Relaxed surfaces of CuSbS2 (C2/c)

Miller indices refer to the conventional cell with roughly a = 11.7 Å, b = 4.7 Å, c = 12.5 Å, beta = 102.9°. A slab's termination, or an adsorbate's site, needn't be the most stable one. Unless it was free, the lattice is the bulk crystal's, which may come from another functional.

A (102) slab (20 Cu, 40 S and 20 Sb atoms), relaxed in r2SCAN+rVV10:
80
Lattice="4.6644 0 0 0 28.8908 0 0 0 24.98" pbc="T T F"
S 3.505 13.089 6.912
S 1.159 27.534 6.912
S 3.584 9.376 7.304
S 1.08 23.822 7.304
S 1.361 2.262 7.545
Sb 4.43 4.204 7.468
S 3.303 16.707 7.545
Sb 0.234 18.65 7.468
Cu 0.235 0.343 8.025
S 1.399 5.937 7.982
Sb 0.107 11.355 8.031
Cu 4.43 14.788 8.025
S 3.265 20.383 7.982
Sb 4.557 25.801 8.031
Cu 0.172 7.754 8.144
Cu 4.493 22.199 8.144
Cu 2.778 12.945 9.06
Cu 1.886 27.391 9.06
S 3.39 0.12 9.635
S 1.275 14.565 9.635
Sb 2.087 9.28 9.808
Sb 2.577 23.726 9.808
S 3.763 3.903 9.868
S 0.902 18.348 9.868
Sb 1.994 2.139 10.009
Sb 2.67 16.584 10.009
Cu 2.297 5.673 10.093
Cu 2.368 20.119 10.093
S 3.727 7.477 10.229
S 0.937 21.922 10.229
S 3.523 11.266 10.461
S 1.141 25.712 10.461
S 1.304 5.558 12.166
S 3.36 20.004 12.166
Sb 0.182 0.197 12.289
S 1.444 9.283 12.308
Sb 4.482 14.643 12.289
S 3.221 23.729 12.308
Cu 0 3.843 12.49
Cu 0.017 11.066 12.49
Cu 0 18.289 12.49
Cu 4.648 25.511 12.49
Sb 4.482 7.489 12.691
S 1.444 12.849 12.672
Sb 0.182 21.935 12.691
S 3.221 27.294 12.672
S 3.36 2.128 12.814
S 1.304 16.574 12.814
S 3.523 10.865 14.519
S 1.141 25.311 14.519
S 0.937 0.21 14.751
S 3.727 14.655 14.751
Cu 2.368 2.013 14.887
Cu 2.297 16.459 14.887
Sb 2.67 5.548 14.971
Sb 1.994 19.993 14.971
S 0.902 3.784 15.112
S 3.763 18.229 15.112
Sb 2.087 12.852 15.172
Sb 2.577 27.297 15.172
S 1.275 7.567 15.345
S 3.39 22.012 15.345
Cu 2.778 9.187 15.92
Cu 1.886 23.632 15.92
Cu 0.172 14.378 16.836
Cu 4.493 28.823 16.836
Sb 0.107 10.777 16.949
Sb 4.557 25.222 16.949
S 3.265 1.749 16.998
Cu 4.43 7.344 16.955
S 1.399 16.195 16.998
Cu 0.235 21.789 16.955
S 3.303 5.425 17.435
S 1.361 19.87 17.435
Sb 0.234 3.482 17.512
Sb 4.43 17.928 17.512
S 3.584 12.756 17.676
S 1.08 27.201 17.676
S 3.505 9.043 18.068
S 1.159 23.489 18.068

A (101) slab (24 Cu, 48 S and 24 Sb atoms), relaxed in r2SCAN+rVV10 with the first 36 atoms held:
96
Lattice="9.3287 0 0 0 18.9451 0 0 0 25.5883" pbc="T T F"
Cu 0.064 6.972 10.909
Cu 4.729 6.972 10.909
Cu 2.268 16.445 10.909
Cu 6.932 16.445 10.909
S 3.289 8.687 11.478
S 7.954 8.687 11.478
S 3.707 18.159 11.478
S 8.372 18.159 11.478
Sb 2.029 1.016 11.751
Sb 6.693 1.016 11.751
Sb 0.303 10.489 11.751
Sb 4.968 10.489 11.751
S 3.586 2.681 12.731
S 8.25 2.681 12.731
S 3.411 12.153 12.731
S 8.075 12.153 12.731
Cu 2.332 4.472 12.794
Cu 6.997 4.472 12.794
Cu 0 13.945 12.794
Cu 4.664 13.945 12.794
S 1.079 6.264 12.858
S 5.743 6.264 12.858
S 1.254 15.737 12.858
S 5.918 15.737 12.858
Sb 2.635 7.929 13.837
Sb 7.3 7.929 13.837
Sb 4.361 17.401 13.837
Sb 9.025 17.401 13.837
S 1.375 0.258 14.11
S 6.04 0.258 14.11
S 0.957 9.731 14.11
S 5.621 9.731 14.11
Cu 4.6 1.972 14.679
Cu 9.264 1.972 14.679
Cu 2.397 11.445 14.679
Cu 7.061 11.445 14.679
S 5.555 4.263 7.545
S 1.437 13.746 7.542
S 0.9 4.297 7.627
S 6.1 13.762 7.628
Cu 6.978 2.745 7.959
Sb 7.251 6.098 8.021
Sb 2.485 6.15 7.992
Cu 0.022 12.22 7.959
Sb 4.515 15.616 7.997
Sb 9.069 15.577 8.018
S 5.576 7.64 8.887
S 0.936 7.789 8.935
S 1.422 17.112 8.882
S 6.059 17.261 8.941
S 3.408 1.71 9.073
S 3.576 11.188 9.06
S 8.335 1.655 9.151
S 8.003 11.122 9.155
Cu 6.874 9.274 9.444
Cu 2.261 9.469 9.381
Cu 0.127 18.75 9.427
Cu 4.728 18.936 9.409
Sb 0.417 3.564 9.934
Sb 6.588 13.031 9.935
Sb 4.852 3.424 9.957
Sb 2.138 12.899 9.954
S 3.222 5.311 10.253
S 7.927 5.252 10.291
S 8.4 14.724 10.289
S 3.774 14.783 10.255
S 6.107 3.633 15.336
S 1.402 3.693 15.298
S 5.555 13.107 15.333
S 0.929 13.166 15.299
Sb 4.477 5.521 15.631
Sb 7.19 14.991 15.635
Sb 8.912 5.381 15.655
Sb 2.74 14.859 15.654
Cu 2.455 18.616 16.144
Cu 4.601 8.954 16.179
Cu 9.201 9.14 16.162
Cu 7.067 18.42 16.207
S 0.994 7.29 16.437
S 1.326 16.768 16.433
S 5.921 7.235 16.515
S 5.752 16.702 16.528
S 3.27 10.629 16.647
S 8.393 1.156 16.653
S 3.753 1.304 16.702
S 7.907 10.778 16.707
Sb 2.078 2.847 17.567
Sb 6.843 2.795 17.596
Cu 2.35 6.2 17.63
Sb 0.26 12.313 17.57
Sb 4.814 12.274 17.592
Cu 9.306 15.67 17.629
S 8.429 4.648 17.961
S 3.774 4.682 18.043
S 3.228 14.128 17.96
S 7.892 14.144 18.046

A (112) slab (16 Cu, 32 S and 16 Sb atoms), relaxed in r2SCAN+rVV10 with the first 26 atoms held:
64
Lattice="6.2968 0 0 0.8653 15.5922 0 0 0 26.8392" pbc="T T F"
S 5.883 9.712 11.09
Sb 3.33 2.059 11.431
Sb 3.624 6.088 11.575
Cu 0 0 11.723
Cu 0.24 3.935 11.676
Cu 0.433 7.796 11.723
Cu 6.922 11.657 11.77
Sb 3.538 9.504 11.872
Sb 3.832 13.534 12.016
S 1.279 5.881 12.356
S 4.446 4.015 12.654
S 1.265 2.192 12.793
S 4.522 0.467 12.914
S 0.912 12.43 13.925
S 4.17 10.705 14.046
S 0.989 8.883 14.185
S 4.156 7.017 14.483
Sb 2.468 14.956 14.823
Sb 1.897 3.393 14.967
Cu 4.809 1.24 15.069
Cu 5.002 5.101 15.116
Cu 5.435 12.897 15.116
Cu 5.194 8.962 15.163
Sb 1.81 6.809 15.264
Sb 2.105 10.839 15.409
S 5.848 3.186 15.749
S 0.356 0.508 7.037
S 3.44 2.281 7.309
S 4.356 14.34 7.292
S 1.258 12.494 7.614
Sb 4.853 4.307 7.973
Cu 1.419 2.126 8.183
Cu 2.271 14.488 8.273
Sb 5.271 12.367 8.375
Sb 4.793 0.55 8.517
Sb 5.528 8.978 8.539
Cu 2.223 10.799 8.58
S 3.082 8.787 8.677
Cu 2.036 6.89 9.011
S 6.133 6.764 9.156
S 2.928 4.883 9.463
S 6.25 3.122 9.58
S 2.624 15.107 10.518
S 5.867 13.366 10.637
S 2.698 11.559 10.797
S 2.737 1.339 16.043
S 6.73 15.124 16.202
S 3.676 13.383 16.321
S 5.481 9.775 17.259
S 2.507 8.014 17.376
S 5.599 6.134 17.683
Cu 3.399 6.007 17.828
S 2.352 4.11 18.163
Cu 3.212 2.098 18.259
Sb 6.203 3.92 18.301
Sb 6.939 12.348 18.322
Sb 0.163 0.53 18.464
Cu 4.029 14.002 18.566
Cu 4.016 10.772 18.656
Sb 0.581 8.59 18.866
S 4.176 0.404 19.225
S 1.995 10.616 19.53
S 1.944 14.15 19.547
S 5.078 12.39 19.802

A (111) slab (24 Cu, 48 S and 24 Sb atoms), relaxed in r2SCAN+rVV10 with the first 34 atoms held:
96
Lattice="12.5937 0 0 -0.8623 13.3361 0 0 0 26.1797" pbc="T T F"
Cu 5.002 5.797 11.107
Cu 11.299 5.797 11.107
Sb 1.897 4.107 11.397
Sb 8.193 4.107 11.397
Cu 4.809 2.051 12.043
Cu 11.106 2.051 12.043
S 5.482 10.839 12.057
S 11.779 10.839 12.057
S 5.848 4.105 12.206
S 12.145 4.105 12.206
Sb 1.602 0.173 12.283
Sb 7.899 0.173 12.283
S 2.442 9.201 12.613
S 8.739 9.201 12.613
S 2.718 2.376 12.969
S 9.015 2.376 12.969
Cu 3.707 11.593 13.09
Cu 10.004 11.593 13.09
S 5.558 7.474 13.211
S 11.855 7.474 13.211
S 5.834 0.649 13.567
S 12.131 0.649 13.567
Sb 0.377 9.677 13.896
Sb 6.674 9.677 13.896
S 2.428 5.745 13.974
S 8.725 5.745 13.974
Cu 3.467 7.799 14.136
Cu 9.764 7.799 14.136
S 1.932 12.348 14.123
S 8.229 12.348 14.123
Sb 0.083 5.743 14.782
Sb 6.38 5.743 14.782
Cu 3.274 4.053 15.073
Cu 9.571 4.053 15.073
S 1.56 5.705 7.216
Sb 3.939 6.213 7.723
Sb 10.022 6.355 7.852
Cu 1.064 7.584 8.046
S 7.624 6.14 8.159
S 0.909 12.71 8.221
S 7.215 12.704 8.214
Sb 3.118 1.612 8.297
Sb 9.48 1.534 8.385
Cu 0.406 4.357 8.53
S 4.086 10.852 8.453
S 10.344 10.872 8.462
S 4.499 4.165 8.82
Cu 6.725 4.25 8.764
S 10.81 4.317 8.852
S 7.226 9.315 9.146
Cu 5.183 12.749 9.066
Cu 11.476 12.719 9.102
S 0.844 9.264 9.332
S 1.194 2.496 9.572
S 7.528 2.373 9.673
Sb 8.501 11.373 9.908
Sb 2.34 11.557 9.895
S 4.08 7.49 10.036
S 4.527 0.756 10.143
S 10.371 7.549 10.117
Cu 5.158 9.638 10.081
Cu 11.322 9.686 10.13
S 10.888 0.737 10.201
Sb 7.873 7.576 10.724
Sb 1.655 7.532 10.897
Sb 0.324 2.318 15.282
Sb 6.7 2.274 15.456
Cu 3.251 0.164 16.05
S 3.685 9.113 15.979
S 10.046 9.094 16.037
Cu 9.415 0.212 16.099
S 4.202 2.301 16.062
S 10.493 2.36 16.144
Sb 11.371 11.63 16.285
Sb 5.21 11.813 16.272
S 7.045 7.476 16.507
S 0.786 7.353 16.608
S 1.136 0.586 16.848
S 7.347 0.535 17.034
Cu 8.528 10.438 17.113
Cu 2.235 10.467 17.077
S 3.763 5.533 17.328
Cu 7.848 5.6 17.415
S 10.074 5.685 17.36
Cu 1.574 5.493 17.65
S 3.367 12.314 17.717
S 9.625 12.334 17.727
Sb 5.093 8.316 17.794
Sb 11.455 8.238 17.883
S 6.949 3.71 18.021
S 0.208 10.477 17.958
S 6.496 10.482 17.966
Cu 0.916 2.266 18.134
Sb 4.551 3.495 18.327
Sb 10.635 3.637 18.456
S 0.419 4.145 18.964
